Relaxed point defects in BaSiO3 (Pm-3m)

Each is one defect in a periodic cell, named by the atoms that it adds and removes. Nearby atoms may have rearranged, and its site needn't be the most stable one. Unless it was free, the lattice is the bulk crystal's, which may come from another functional.

One Si vacancy (Ba16O48Si15, charge -4), loosely relaxed in r2SCAN:
79
Lattice="7.5809 7.5809 0 7.5809 0 -7.5809 0 7.5809 -7.5809" pbc="T T T"
Ba 7.643 7.643 -15.089
Ba 11.299 11.299 -15.095
O 13.306 11.435 -13.266
O 15.101 13.224 -13.266
O 11.433 13.307 -13.265
Si 13.267 13.268 -13.267
O 13.224 15.101 -13.266
Ba 7.646 7.649 -11.438
Ba 11.301 7.647 -11.444
Ba 7.652 11.299 -11.441
Ba 11.302 11.303 -11.439
Ba 7.55 3.823 -11.338
O 9.476 5.639 -11.314
O 5.684 5.685 -11.34
Ba 3.818 7.55 -11.339
O 5.639 9.476 -11.314
O 13.31 9.476 -11.313
O 9.476 13.309 -11.312
O 9.477 9.475 -11.035
O 5.686 3.817 -9.475
O 9.472 3.845 -9.518
O 3.817 5.686 -9.475
Si 5.685 5.684 -9.476
O 7.554 5.683 -9.475
Si 9.475 5.682 -9.477
O 5.682 7.552 -9.475
O 3.849 9.472 -9.519
Si 5.683 9.475 -9.478
Si 13.264 9.476 -9.478
O 15.102 9.476 -9.517
Si 9.475 13.263 -9.477
O 9.475 15.1 -9.517
O 9.477 7.518 -9.432
O 7.518 9.476 -9.431
Si 9.476 9.472 -9.408
O 11.427 9.473 -9.433
O 9.475 11.427 -9.432
Ba 3.822 3.821 -7.607
O 5.685 5.687 -7.605
O 9.474 5.725 -7.64
Ba 7.55 7.549 -7.606
Ba 11.398 7.548 -7.609
O 5.725 9.475 -7.641
O 9.476 9.475 -7.564
O 13.224 9.476 -7.643
Ba 7.549 11.403 -7.609
O 9.476 13.223 -7.641
Ba 7.649 3.723 -7.507
Ba 3.72 7.652 -7.51
Si 5.623 1.904 -5.686
O 7.249 1.893 -5.687
O 5.641 3.848 -5.685
O 9.477 4.121 -5.687
Si 1.901 5.62 -5.685
O 3.848 5.641 -5.685
Si 5.686 5.687 -5.687
O 7.524 5.729 -5.686
Si 9.469 5.747 -5.687
O 1.894 7.246 -5.687
O 5.73 7.526 -5.687
O 9.477 7.59 -5.682
O 4.123 9.477 -5.688
Si 5.749 9.469 -5.688
O 7.592 9.478 -5.683
Si 9.476 9.474 -5.68
O 11.361 9.474 -5.683
O 9.474 11.357 -5.683
Ba 3.815 3.82 -3.762
O 5.685 5.685 -3.768
Ba 7.55 7.549 -3.761
O 9.474 9.474 -3.797
Si 1.891 1.892 -1.953
O 5.681 3.818 -1.898
O 3.815 5.682 -1.898
Si 5.685 5.686 -1.897
O 7.553 5.686 -1.897
O 5.685 7.553 -1.898
O 1.891 1.891 -0.327
O 5.683 5.685 -0.033

One Si vacancy (Ba16O48Si15, charge -3, atomic moments summing to 0.9 μB), loosely relaxed in r2SCAN:
79
Lattice="7.5809 7.5809 0 7.5809 0 -7.5809 0 7.5809 -7.5809" pbc="T T T"
Ba 7.65 7.652 -15.088
Ba 11.298 11.298 -15.089
O 13.304 11.421 -13.265
O 15.108 13.227 -13.266
O 11.422 13.304 -13.265
Si 13.265 13.265 -13.265
O 13.227 15.11 -13.265
O 5.685 5.684 -11.361
Ba 11.307 7.644 -11.429
Ba 7.65 7.652 -11.443
Ba 7.643 11.307 -11.43
Ba 11.298 11.299 -11.444
Ba 7.547 3.82 -11.341
O 9.478 5.643 -11.301
Ba 3.821 7.548 -11.341
O 5.643 9.478 -11.301
O 13.307 9.472 -11.297
O 9.473 13.308 -11.298
O 9.476 9.475 -11.032
O 5.683 3.824 -9.477
O 9.474 3.836 -9.515
O 3.822 5.682 -9.478
Si 5.684 5.684 -9.477
O 7.548 5.686 -9.478
Si 9.475 5.685 -9.476
O 5.687 7.544 -9.478
O 3.841 9.475 -9.515
Si 5.685 9.475 -9.475
Si 13.266 9.475 -9.475
O 15.115 9.476 -9.515
Si 9.474 13.266 -9.476
O 9.475 15.116 -9.515
O 9.476 7.533 -9.437
O 7.529 9.475 -9.437
Si 9.479 9.475 -9.396
O 11.417 9.474 -9.436
O 9.475 11.416 -9.437
O 9.471 5.725 -7.65
O 5.725 9.471 -7.65
O 13.225 9.477 -7.654
O 9.476 13.224 -7.654
Ba 3.818 3.816 -7.616
O 5.685 5.684 -7.587
Ba 11.403 7.548 -7.608
Ba 7.551 7.553 -7.617
O 9.476 9.475 -7.553
Ba 7.547 11.402 -7.61
Ba 7.643 3.724 -7.52
Ba 3.723 7.644 -7.523
Si 5.6 1.909 -5.682
O 7.228 1.892 -5.684
O 5.642 3.837 -5.684
O 9.476 4.142 -5.685
Si 1.907 5.6 -5.682
O 3.841 5.641 -5.683
Si 5.684 5.684 -5.685
O 7.528 5.728 -5.687
Si 9.459 5.769 -5.687
O 1.892 7.227 -5.686
O 5.727 7.532 -5.686
O 9.474 7.584 -5.685
O 4.143 9.477 -5.686
Si 5.771 9.459 -5.687
O 7.588 9.473 -5.685
Si 9.476 9.475 -5.686
O 11.364 9.476 -5.685
O 9.477 11.365 -5.686
Ba 3.817 3.816 -3.753
O 5.684 5.685 -3.782
Ba 7.553 7.553 -3.754
O 9.475 9.475 -3.819
Si 1.89 1.894 -1.975
O 5.681 3.825 -1.893
O 3.82 5.682 -1.892
Si 5.684 5.685 -1.892
O 7.547 5.688 -1.893
O 5.687 7.544 -1.892
O 1.893 1.895 -0.34
O 5.684 5.685 -0.008

One interstitial O atom (Ba16O49Si16, charge -2), relaxed in r2SCAN:
81
Lattice="7.5809 7.5809 0 7.5809 0 -7.5809 0 7.5809 -7.5809" pbc="T T T"
O 8.823 9.188 -13.647
Si 13.081 13.282 -13.585
O 13.039 11.486 -13.394
O 11.354 9.542 -13.282
O 14.685 13.267 -13.319
O 11.357 13.269 -13.244
O 9.735 11.539 -13.058
Si 9.837 9.946 -12.844
Ba 7.597 7.63 -11.603
Ba 14.989 11.416 -11.491
O 9.41 5.62 -11.292
O 9.557 9.573 -11.297
Ba 3.941 7.636 -11.185
O 9.6 13.213 -11.185
O 5.776 5.787 -11.116
Ba 11.582 11.493 -11.062
O 5.803 9.423 -11
O 11.039 5.63 -9.586
O 9.368 7.893 -9.56
O 11.632 9.38 -9.623
Si 9.21 9.503 -9.593
Si 9.199 13.577 -9.606
Si 9.343 5.379 -9.529
O 7.612 5.688 -9.511
O 4.15 5.779 -9.366
Si 5.833 5.938 -9.429
Si 5.816 9.336 -9.377
O 9.475 11.086 -9.45
O 13.422 11.057 -9.381
Si 13.268 9.37 -9.321
O 4.181 9.45 -9.284
O 7.54 9.545 -9.302
O 5.782 11.547 -9.313
O 5.914 7.622 -9.247
O 9.552 13.244 -8.092
O 9.387 5.549 -7.85
Ba 11.134 7.462 -7.826
O 5.831 5.631 -7.691
O 13.126 5.76 -7.713
Ba 11.329 11.355 -7.723
Ba 3.586 7.648 -7.591
O 13.115 9.297 -7.637
Ba 7.723 7.53 -7.451
Ba 0.114 7.594 -7.481
Ba 7.709 11.428 -7.506
Ba 7.635 3.634 -7.409
O 9.603 9.455 -7.354
O 5.785 9.463 -7.335
Si 5.426 5.693 -6.081
Si 5.347 1.482 -6.034
O 1.811 6.902 -5.784
O 5.629 7.244 -5.782
O 12.976 7.441 -5.812
Si 5.436 9.818 -5.792
O 5.745 4.205 -5.691
O 3.8 5.58 -5.711
Si 9.537 9.331 -5.652
O 3.808 1.906 -5.641
O 1.96 3.912 -5.623
O 8.047 5.659 -5.642
O 7.89 9.486 -5.644
O 6.699 2.006 -5.548
O 9.687 7.527 -5.526
Si 9.647 5.734 -5.36
Si 2.202 5.47 -5.308
O 5.708 9.459 -4.256
Ba 7.389 7.551 -4.007
Ba 7.417 3.792 -3.861
O 1.975 1.893 -3.806
Ba 3.818 7.535 -3.767
Ba 4.021 3.674 -3.685
O 5.607 5.709 -3.489
Si 1.521 1.91 -2.172
O 9.347 7.624 -2.157
O 1.692 3.692 -2.149
O 7.426 9.324 -2.085
Si 5.841 5.685 -1.862
O 7.567 5.742 -1.946
O 5.726 7.558 -1.864
O 1.937 1.885 -0.647
Ba 3.657 3.761 -0.21

O in place of one Si atom (Ba16O49Si15, charge -2), loosely relaxed in r2SCAN:
80
Lattice="7.5809 7.5809 0 7.5809 0 -7.5809 0 7.5809 -7.5809" pbc="T T T"
O 7.842 9.435 -13.302
Si 13.319 12.965 -13.289
O 9.124 9.17 -13.211
O 11.686 13.256 -13.243
Ba 11.319 11.238 -11.559
O 13.378 13.17 -11.543
O 9.36 5.655 -11.357
Ba 11.382 7.711 -11.403
Ba 7.527 11.26 -11.363
Ba 7.517 7.747 -11.236
O 13.171 9.507 -11.106
O 5.621 9.493 -11.044
O 9.432 9.344 -10.817
Si 5.686 5.619 -9.806
Si 9.786 5.625 -9.737
O 11.432 13.19 -9.681
Si 9.753 13.31 -9.613
O 9.664 15.072 -9.599
O 7.314 5.561 -9.514
O 5.562 7.244 -9.46
Si 13.188 9.761 -9.453
O 9.57 11.454 -9.528
O 9.502 4.097 -9.419
O 9.513 7.154 -9.406
O 3.926 9.456 -9.386
O 7.341 9.549 -9.351
O 14.825 9.543 -9.368
Si 5.669 9.74 -9.405
Si 9.779 9.813 -9.36
O 13.112 11.493 -9.45
O 11.417 9.558 -9.343
O 9.443 13.332 -7.987
Ba 7.584 7.472 -7.795
O 9.46 9.448 -7.752
O 5.671 9.495 -7.668
O 13.13 9.502 -7.727
Ba 7.686 11.462 -7.671
Ba 7.66 3.801 -7.581
Ba 11.33 7.413 -7.592
Ba 3.785 4.028 -7.478
Ba 3.79 7.54 -7.474
O 5.759 13.21 -7.457
Ba 11.153 3.727 -7.435
O 5.649 5.629 -7.082
O 9.49 5.789 -7.135
Si 5.337 1.85 -6.103
Si 9.391 9.425 -5.981
Si 5.805 9.496 -5.986
O 11.261 9.438 -5.871
O 7.522 9.444 -5.826
O 5.798 0.351 -5.739
O 5.789 3.307 -5.673
O 3.24 5.632 -5.71
O 0.055 5.662 -5.684
O 1.857 7.491 -5.699
O 5.832 7.712 -5.678
O 4.191 9.454 -5.715
O 9.4 11.037 -5.684
O 5.857 11.289 -5.738
Si 6.009 6.073 -5.603
O 9.402 7.825 -5.611
O 9.39 4.009 -5.509
Si 9.269 5.628 -5.53
O 7.621 5.837 -5.498
Si 1.686 5.872 -5.403
O 5.522 5.659 -4.154
Ba 3.933 0.016 -3.932
Ba 3.834 3.729 -3.922
O 9.485 5.784 -3.776
Ba 7.65 11.211 -3.7
Ba 7.529 7.726 -3.599
O 1.957 1.926 -3.467
O 3.889 5.585 -1.972
O 7.331 5.619 -2.031
Si 2.301 1.602 -1.937
O 5.57 3.892 -1.786
O 5.573 7.304 -1.846
Si 5.678 5.645 -1.694
O 1.85 1.879 -0.454
Ba 7.603 7.631 -0.112

O in place of one Si atom (Ba16O49Si15, charge -4, atomic moments summing to 1.8 μB), loosely relaxed in r2SCAN:
80
Lattice="7.5809 7.5809 0 7.5809 0 -7.5809 0 7.5809 -7.5809" pbc="T T T"
Ba 11.329 11.283 -15.104
O 11.684 13.132 -13.284
O 9.428 9.617 -13.158
O 13.378 14.835 -13.19
O 13.427 11.475 -13.122
Si 13.312 13.2 -13.022
Ba 7.665 7.643 -11.459
Ba 7.755 11.314 -11.452
Ba 11.177 11.372 -11.435
Ba 11.345 15.04 -11.389
O 5.819 5.581 -11.336
O 13.309 9.575 -11.217
O 9.435 5.851 -11.07
O 9.488 9.444 -11.078
O 9.497 13.19 -10.974
Si 5.752 5.415 -9.652
O 5.679 7.864 -9.651
O 13.257 7.748 -9.586
O 13.313 11.29 -9.575
O 4.161 5.706 -9.465
Si 9.491 9.442 -9.456
Si 13.003 9.42 -9.518
Si 5.857 9.513 -9.546
O 7.631 9.51 -9.473
O 7.319 5.742 -9.385
Si 9.644 5.82 -9.413
O 11.416 5.792 -9.436
O 11.295 9.473 -9.443
Si 9.179 13.261 -9.391
O 9.467 14.982 -9.376
O 9.485 4.152 -9.336
O 9.485 7.655 -9.297
O 9.441 11.26 -9.318
O 13.258 9.546 -7.905
O 5.597 9.575 -7.929
Ba 3.871 3.868 -7.716
O 9.384 5.844 -7.689
O 1.934 9.372 -7.669
O 9.445 13.184 -7.726
Ba 7.639 3.604 -7.622
Ba 7.383 7.655 -7.601
Ba 7.479 11.305 -7.572
Ba 7.448 0.079 -7.485
Ba 11.538 7.502 -7.475
Ba 3.921 7.628 -7.521
O 5.703 5.559 -7.425
O 9.517 9.402 -7.388
Si 9.154 5.741 -6.064
Si 1.883 5.681 -5.984
O 3.96 1.99 -5.76
Si 5.732 5.633 -5.759
O 1.853 7.291 -5.808
Si 9.799 9.77 -5.828
O 9.509 11.413 -5.811
O 6.976 1.908 -5.737
O 9.514 4.243 -5.725
O 3.59 5.573 -5.72
O 7.509 5.614 -5.723
O 9.501 7.232 -5.657
O 7.259 9.431 -5.698
O 4.321 9.477 -5.702
O 7.708 13.122 -5.714
O 5.649 7.237 -5.576
O 5.56 3.945 -5.531
Si 5.529 2.308 -5.329
Si 5.782 9.835 -5.285
O 9.499 9.386 -4.333
Ba 3.707 7.615 -3.952
Ba 7.589 7.567 -3.84
O 5.54 2.042 -3.711
Ba 0.263 3.799 -3.678
Ba 3.606 3.909 -3.642
O 5.678 5.638 -3.64
O 0.412 1.854 -2.086
O 3.4 1.864 -2.126
O 5.672 3.75 -2.013
Si 5.674 5.526 -1.945
O 7.51 5.645 -1.892
Si 1.917 1.498 -1.646
O 5.719 5.622 -0.275

O in place of one Si atom (Ba16O49Si15, charge -5, atomic moments summing to 0.9 μB), loosely relaxed in r2SCAN:
80
Lattice="7.5809 7.5809 0 7.5809 0 -7.5809 0 7.5809 -7.5809" pbc="T T T"
Ba 7.666 7.728 -15.049
Ba 11.198 11.192 -15
O 9.564 9.514 -13.696
Si 13.395 13.229 -13.492
O 11.746 13.139 -13.321
O 13.431 14.845 -13.208
Ba 11.273 11.446 -11.468
Ba 11.401 14.996 -11.549
Ba 7.664 7.612 -11.43
O 9.579 9.4 -11.332
Ba 7.725 11.355 -11.327
Ba 7.607 4.093 -11.163
O 13.389 9.526 -11.235
O 5.685 5.674 -10.993
O 9.511 5.844 -10.998
O 9.551 13.171 -11.023
Si 9.89 9.357 -9.781
O 7.218 9.421 -9.623
O 11.576 9.375 -9.613
Si 5.547 9.256 -9.547
Si 13.355 9.669 -9.534
O 5.686 3.777 -9.446
O 9.492 3.923 -9.447
Si 9.422 5.636 -9.36
Si 5.474 5.766 -9.35
O 5.498 7.533 -9.434
Si 9.516 13.493 -9.424
O 3.727 5.675 -9.338
O 7.689 5.804 -9.281
O 11.28 5.772 -9.276
O 9.541 7.877 -9.25
O 9.533 10.842 -9.288
O 7.862 13.266 -9.346
O 13.344 9.377 -7.933
O 5.518 9.588 -7.933
Ba 7.523 11.254 -7.828
O 5.622 5.613 -7.661
O 9.539 13.137 -7.688
O 9.481 5.808 -7.65
Ba 7.479 7.773 -7.641
Ba 11.392 11.204 -7.611
O 5.76 13.206 -7.594
Ba 7.689 3.536 -7.482
Ba 11.427 7.674 -7.41
Ba 3.649 7.808 -7.364
O 9.481 9.405 -6.992
Si 1.904 5.553 -6.013
Si 9.085 5.781 -6.047
O 7.447 5.651 -5.916
O 3.694 5.507 -5.834
Si 5.651 5.668 -5.802
O 5.679 7.345 -5.832
O 7.598 13.089 -5.838
O 5.651 3.866 -5.746
O 4.062 1.924 -5.626
O 7.073 1.874 -5.612
O 1.819 3.871 -5.583
O 9.485 4.343 -5.603
O 1.845 7.082 -5.623
O 9.398 7.273 -5.582
O 4.394 9.485 -5.621
O 5.891 11.449 -5.581
O 7.472 9.527 -5.534
Si 9.156 9.798 -5.506
Si 5.593 2.263 -5.298
Si 5.86 9.846 -5.265
O 5.655 5.617 -4.117
Ba 3.808 7.517 -3.986
O 9.46 9.491 -3.914
Ba 7.485 7.347 -3.764
O 5.529 2.005 -3.666
Ba 3.748 3.98 -3.695
Si 1.923 1.75 -2.107
O 3.716 1.861 -2.133
O 7.619 9.449 -2.131
O 5.651 4.176 -2.001
O 9.543 7.609 -2.032
O 5.697 7.265 -1.949
Si 5.374 5.714 -1.619
O 1.865 1.895 -0.539
